Relaxed structures from a DFT study of the intrinsic stacking fault on (111) in a random fcc Al0.833Zn0.167 alloy

They can include metastable forms and reference structures, such as a clean host or a free molecule. Learned potentials proposed many of the starting structures, and made any amorphous part.

The alloy (Al60Zn12), relaxed in r2SCAN:
72
Lattice="8.4421 -4.8741 0 0 9.7481 0 -1.407 0.8123 13.8335" pbc="T T T"
Al -0.005 6.512 1.145
Al 1.42 -0.804 1.162
Al 4.211 -0.794 1.168
Al 7.022 -0.796 1.16
Al -0.002 1.626 1.155
Zn 2.817 1.628 1.179
Zn 5.629 1.628 1.177
Al 4.219 4.045 1.157
Al 7.034 4.046 1.153
Al 1.404 4.062 1.156
Al 2.812 6.508 1.151
Al 5.619 6.503 1.156
Zn 4.212 -2.425 3.486
Al 7.024 -2.438 3.464
Zn 2.824 -0.003 3.485
Al 5.61 -0.005 3.473
Al 1.417 2.424 3.458
Al 4.22 2.422 3.463
Al 7.029 2.439 3.47
Al -0.005 4.878 3.462
Al 2.815 4.884 3.461
Al 5.623 4.871 3.464
Al 1.419 7.325 3.466
Al 0.013 9.738 3.466
Al 2.814 -1.616 5.781
Al 5.617 -1.624 5.773
Al 1.408 0.794 5.764
Al 4.222 0.815 5.768
Al 7.033 0.837 5.765
Al -0.003 3.246 5.759
Al 2.821 3.24 5.763
Zn 5.633 3.246 5.764
Al 1.405 5.7 5.763
Al 4.222 5.683 5.76
Al 7.035 5.669 5.757
Zn 0.006 8.125 5.764
Al 7.05 4.055 8.047
Al 5.622 -3.236 8.07
Zn 4.207 -0.816 8.059
Al 7.026 -0.805 8.064
Al 0.004 1.616 8.061
Al 2.811 1.582 8.072
Al 5.619 1.619 8.063
Al 1.413 4.061 8.064
Al 4.228 4.052 8.058
Al 0.015 6.519 8.062
Al 2.825 6.519 8.067
Zn 1.416 8.928 8.051
Zn 4.211 -2.426 10.345
Al 0.02 -0.007 10.343
Zn 2.811 -0.013 10.341
Al 7.029 -2.441 10.367
Al 5.595 -0.011 10.353
Al 1.415 2.426 10.37
Al 4.219 2.426 10.369
Al 7.035 2.44 10.361
Al -0.002 4.88 10.364
Al 2.822 4.882 10.362
Al 5.63 4.871 10.356
Al 1.42 7.327 10.356
Zn 0.001 8.128 12.647
Al 2.819 -1.615 12.657
Al 5.624 -1.623 12.664
Al 1.408 0.81 12.672
Al 4.214 0.824 12.671
Al 7.032 0.824 12.665
Al 0.006 3.249 12.675
Al 2.823 3.241 12.685
Zn 5.63 3.242 12.654
Al 1.409 5.696 12.668
Al 4.224 5.684 12.663
Al 7.04 5.667 12.666

The alloy (Al60Zn12), relaxed in r2SCAN:
72
Lattice="8.4421 -4.8741 0 0 9.7481 0 0 -1.6247 13.8349" pbc="T T T"
Al 7.027 -4.068 1.141
Al 2.809 -1.636 1.126
Al 5.622 -1.618 1.133
Al 8.439 -1.622 1.138
Al 1.408 0.801 1.139
Zn 4.228 0.792 1.119
Zn 7.035 0.8 1.119
Al 2.827 3.239 1.137
Al 5.637 3.231 1.131
Al 8.43 3.226 1.118
Al 1.413 5.684 1.142
Al 4.23 5.693 1.154
Al 7.031 2.43 3.448
Al 8.431 -4.874 3.457
Zn 4.215 -2.433 3.486
Al 7.019 -2.437 3.46
Al 2.82 -0.005 3.457
Al 5.63 0.002 3.455
Al 8.441 0.014 3.47
Al 1.405 2.442 3.457
Al 4.229 2.439 3.451
Al 2.824 4.886 3.472
Zn 5.62 4.888 3.485
Al 1.41 7.311 3.455
Al 7.025 -4.052 5.774
Al 2.806 -1.641 5.774
Al 5.624 -1.619 5.773
Al 1.404 0.816 5.762
Al 4.227 0.806 5.764
Zn 7.037 0.814 5.781
Al 8.438 3.235 5.761
Al 0 3.277 5.762
Al 2.818 3.265 5.763
Al 5.631 3.253 5.762
Zn 1.411 5.698 5.786
Al 4.219 5.701 5.791
Zn 5.62 -3.249 8.079
Al 8.439 -3.24 8.061
Al 4.218 -0.853 8.075
Al 1.404 -0.816 8.063
Al 7.034 -0.815 8.065
Al 2.821 1.625 8.063
Al 5.632 1.616 8.063
Al 1.425 4.087 8.063
Al 4.231 4.085 8.07
Al 7.023 4.079 8.072
Al 0.009 6.499 8.059
Zn 2.821 6.501 8.077
Al 8.441 -4.879 10.37
Zn 4.224 -2.447 10.358
Al 7.009 -2.45 10.358
Al 2.822 -0.01 10.37
Al 5.627 -0.009 10.369
Al 8.438 -0.001 10.37
Al 1.405 2.444 10.366
Al 7.033 2.439 10.362
Al 4.226 2.453 10.364
Al 2.824 4.892 10.359
Zn 5.622 4.886 10.356
Al 1.425 7.303 10.354
Zn 7.034 0.804 12.646
Zn 1.401 5.685 12.643
Al 4.223 5.692 12.645
Al 7.033 -4.066 12.657
Al 2.822 -1.639 12.661
Al 5.631 -1.615 12.665
Al 8.433 -1.607 12.669
Al 1.406 0.808 12.67
Al 4.226 0.808 12.666
Al 5.628 3.246 12.667
Al 2.809 3.266 12.668
Al 0.003 8.096 12.666

The alloy (Al60Zn12), relaxed in r2SCAN:
72
Lattice="8.4421 -4.8741 0 0 9.7481 0 1.407 0.8123 13.8395" pbc="T T T"
Al 5.619 -1.606 1.136
Al 8.429 -1.613 1.135
Al 1.408 0.805 1.133
Zn 4.224 0.808 1.105
Zn 7.021 0.808 1.111
Al 2.819 3.241 1.134
Al 5.634 3.222 1.123
Al 8.441 3.232 1.121
Al 1.408 5.691 1.131
Al 4.228 5.685 1.128
Al 7.03 5.684 1.131
Al 2.823 8.137 1.129
Al 8.438 -3.261 3.436
Zn 4.224 -0.816 3.423
Al 7.02 -0.827 3.449
Al 2.822 1.609 3.429
Al 5.622 1.606 3.419
Al 8.433 1.619 3.427
Al 1.404 4.059 3.442
Al 4.226 4.066 3.44
Al 7.042 4.054 3.443
Al 2.828 6.514 3.44
Zn 5.622 6.502 3.418
Al 1.419 8.917 3.454
Al 5.61 -1.619 5.776
Al 8.431 -1.624 5.769
Al 1.401 0.798 5.761
Al 4.218 0.787 5.752
Al 7.035 0.811 5.76
Al 2.814 3.242 5.759
Al 5.629 3.241 5.763
Zn 8.447 3.254 5.782
Al 1.407 5.706 5.757
Al 4.22 5.696 5.76
Al 7.022 5.69 5.754
Zn 2.821 8.124 5.782
Al 8.433 -3.236 8.077
Zn 4.234 -0.811 8.093
Zn 7.024 -0.813 8.096
Al 2.822 1.615 8.062
Al 5.631 1.586 8.077
Al 8.437 1.62 8.068
Al 1.401 4.069 8.062
Al 4.229 4.067 8.066
Al 7.04 4.06 8.065
Al 2.826 6.52 8.073
Al 5.637 6.527 8.073
Al 1.419 8.934 8.068
Zn 7.024 -2.424 10.375
Al 2.835 -0.002 10.364
Zn 5.635 0.001 10.384
Al 8.415 -0.012 10.362
Al 1.401 2.432 10.367
Al 4.227 2.431 10.367
Al 7.036 2.433 10.372
Al 2.809 4.881 10.368
Al 5.631 4.896 10.364
Al 8.438 4.88 10.367
Al 1.406 7.319 10.383
Al 4.234 7.335 10.373
Al 5.634 -1.613 12.657
Al 8.438 -1.624 12.667
Al 1.414 0.788 12.669
Al 4.229 0.805 12.668
Al 7.035 0.829 12.673
Al 2.811 3.251 12.671
Al 5.631 3.255 12.665
Zn 8.445 3.25 12.663
Al 1.395 5.706 12.674
Al 4.216 5.702 12.673
Al 7.04 5.686 12.668
Zn 2.817 8.126 12.667

The alloy (Al60Zn12), relaxed in r2SCAN:
72
Lattice="8.4421 -4.8741 0 0 9.7481 0 -1.407 0.8123 13.8401" pbc="T T T"
Al 7.031 -4.059 1.136
Al 2.814 -1.616 1.129
Al 5.616 -1.599 1.143
Al 1.408 0.809 1.133
Zn 4.22 0.806 1.126
Zn 7.029 0.808 1.129
Al 2.822 3.237 1.135
Al 5.636 3.214 1.122
Al -0.009 3.266 1.14
Al 1.411 5.688 1.136
Al 4.228 5.683 1.134
Al -0.004 8.101 1.119
Zn 4.215 -0.826 3.418
Al 7.018 -0.824 3.44
Al -0.01 1.615 3.44
Al 2.823 1.596 3.43
Al 5.627 1.594 3.412
Al 7.032 4.046 3.429
Al 1.41 4.055 3.441
Al 4.23 4.054 3.435
Al -0.005 6.493 3.421
Al 2.825 6.503 3.43
Zn 5.622 6.498 3.417
Al 1.41 8.921 3.434
Al 4.23 -2.435 5.734
Al 7.032 -2.443 5.743
Al 5.612 -0.004 5.738
Al 1.411 2.427 5.745
Al 4.226 2.421 5.738
Zn 7.038 2.424 5.712
Al -0.004 4.886 5.742
Al 2.814 4.881 5.743
Al 5.635 4.864 5.737
Zn 1.408 7.307 5.715
Al 2.81 -0.027 5.761
Al 0.008 9.717 5.75
Al 0.014 6.527 8.048
Al 5.612 -3.229 8.068
Zn 1.41 -0.813 8.089
Zn 4.207 -0.808 8.09
Al 7.029 -0.797 8.066
Al -0.003 1.621 8.063
Al 2.817 1.593 8.077
Al 5.639 1.626 8.059
Al 1.411 4.066 8.063
Al 4.222 4.06 8.062
Al 7.036 4.064 8.07
Al 2.816 6.532 8.055
Zn 4.211 -2.41 10.388
Al 7.026 -2.434 10.373
Al 0.022 0.001 10.374
Zn 2.821 0.002 10.398
Al 5.6 0 10.374
Al 1.414 2.434 10.37
Al 4.224 2.435 10.383
Al 7.035 2.447 10.387
Al -0.007 4.892 10.368
Al 2.818 4.9 10.364
Al 5.625 4.888 10.373
Al 1.42 7.336 10.368
Al 2.818 -1.612 12.669
Al 5.621 -1.618 12.675
Al 1.418 0.811 12.676
Al 4.225 0.836 12.695
Al 7.025 0.839 12.681
Al -0.005 3.258 12.668
Al 2.816 3.254 12.666
Zn 5.636 3.251 12.672
Al 1.403 5.703 12.672
Al 4.224 5.684 12.672
Al 7.041 5.668 12.669
Zn 0.007 8.13 12.677

The alloy (Al60Zn12), relaxed in r2SCAN:
72
Lattice="8.4421 -4.8741 0 0 9.7481 0 0 -1.6247 13.8357" pbc="T T T"
Al 7.03 -4.059 1.139
Al 2.819 -1.608 1.142
Al 8.433 -1.607 1.136
Al 1.405 0.812 1.135
Zn 4.223 0.807 1.146
Zn 7.034 0.811 1.148
Al 2.822 3.242 1.136
Al 5.635 3.219 1.131
Al 8.438 3.238 1.13
Al 1.412 5.696 1.139
Al 4.23 5.688 1.136
Al 5.619 -1.602 1.154
Al 8.437 -3.256 3.44
Zn 5.623 -3.244 3.432
Al 1.412 -0.826 3.436
Zn 4.222 -0.823 3.434
Al 7.02 -0.826 3.445
Al 2.824 1.606 3.435
Al 5.625 1.602 3.421
Al 8.432 1.619 3.429
Al 1.407 4.058 3.443
Al 4.225 4.068 3.437
Al 7.028 4.055 3.437
Al 2.823 6.51 3.438
Al 4.219 -2.432 5.737
Al 7.024 -2.443 5.735
Al 0.001 -0.027 5.737
Al 2.815 -0.023 5.731
Al 5.627 -0.002 5.728
Al 8.434 0.017 5.739
Al 1.402 2.426 5.742
Al 4.226 2.429 5.736
Zn 7.03 2.423 5.714
Al 2.806 4.889 5.742
Al 5.625 4.873 5.739
Zn 1.406 7.306 5.713
Al 7.033 -4.065 8.047
Zn 2.824 -1.634 8.017
Zn 5.617 -1.637 8.029
Al 8.433 -1.624 8.045
Al 1.416 0.801 8.046
Al 4.221 0.79 8.043
Al 7.026 0.803 8.049
Al 2.818 3.254 8.044
Al 5.632 3.255 8.044
Al 1.413 5.7 8.045
Al 0.008 8.11 8.023
Al 4.227 5.715 8.065
Al 8.437 -4.871 10.366
Zn 4.221 -2.424 10.388
Al 7.013 -2.431 10.366
Al 2.822 -0.01 10.364
Al 5.63 -0.012 10.377
Al 1.405 2.445 10.364
Al 4.229 2.441 10.363
Al 7.033 2.436 10.357
Al 0.003 4.888 10.385
Al 2.822 4.89 10.373
Zn 5.623 4.897 10.388
Al 1.424 7.32 10.351
Al 7.031 -4.051 12.677
Al 2.821 -1.629 12.678
Al 5.627 -1.607 12.699
Al 8.433 -1.595 12.68
Al 1.404 0.821 12.669
Al 4.225 0.813 12.675
Zn 7.038 0.811 12.694
Al 5.636 3.246 12.668
Al 2.813 3.266 12.669
Zn 1.416 5.701 12.689
Al 4.227 5.7 12.677
Al 0.006 8.103 12.667

The alloy (Al60Zn12), relaxed in r2SCAN:
72
Lattice="8.4421 -4.8741 0 0 9.7481 0 1.407 0.8123 13.8379" pbc="T T T"
Al 8.432 -1.612 1.135
Al 1.412 0.81 1.136
Al 2.822 3.242 1.138
Al 5.635 3.224 1.132
Al 8.438 3.235 1.136
Al 4.227 5.692 1.137
Al 7.03 5.688 1.144
Al 2.817 8.136 1.14
Al 5.616 -1.603 1.154
Zn 4.233 0.81 1.157
Zn 7.034 0.817 1.165
Al 1.407 5.695 1.15
Al 8.433 -3.257 3.437
Zn 4.226 -0.816 3.448
Al 7.019 -0.825 3.443
Al 2.823 1.609 3.435
Al 5.629 1.61 3.437
Al 1.405 4.059 3.442
Al 4.223 4.072 3.437
Al 7.03 4.056 3.44
Al 2.825 6.514 3.445
Zn 5.618 6.501 3.442
Al 1.417 8.927 3.44
Al 8.438 1.629 3.451
Al 7.028 -2.442 5.739
Al 2.816 -0.02 5.735
Al 5.628 0.003 5.736
Al 8.439 0.019 5.746
Al 1.407 2.43 5.742
Al 4.228 2.434 5.744
Zn 7.039 2.435 5.737
Al 8.445 4.85 5.739
Al 2.81 4.888 5.743
Al 5.631 4.874 5.735
Zn 1.41 7.308 5.732
Al 4.223 7.317 5.738
Zn 5.615 -1.633 8.017
Al 8.431 -1.623 8.04
Al 1.409 0.798 8.041
Al 4.221 0.774 8.044
Al 7.029 0.805 8.036
Al 2.816 3.248 8.044
Al 5.633 3.243 8.036
Al 8.456 3.242 8.028
Al 1.42 5.704 8.041
Al 4.228 5.707 8.041
Al 7.025 5.697 8.044
Zn 2.831 8.119 8.018
Al 8.441 -3.258 10.348
Zn 4.223 -0.814 10.325
Al 7.009 -0.823 10.335
Al 2.819 1.622 10.35
Al 1.401 4.069 10.347
Al 4.224 4.078 10.345
Al 7.046 4.063 10.347
Zn 5.619 6.511 10.324
Al 5.625 1.622 10.355
Al 8.439 1.631 10.356
Al 2.826 6.525 10.35
Al 1.434 8.921 10.35
Al 5.613 -1.622 12.649
Al 8.431 -1.621 12.669
Al 1.405 0.798 12.672
Al 4.225 0.806 12.675
Al 7.038 0.827 12.69
Al 2.809 3.25 12.667
Al 5.625 3.253 12.667
Zn 8.444 3.256 12.691
Al 1.401 5.712 12.679
Al 4.214 5.698 12.674
Al 7.026 5.689 12.665
Zn 2.819 8.129 12.684
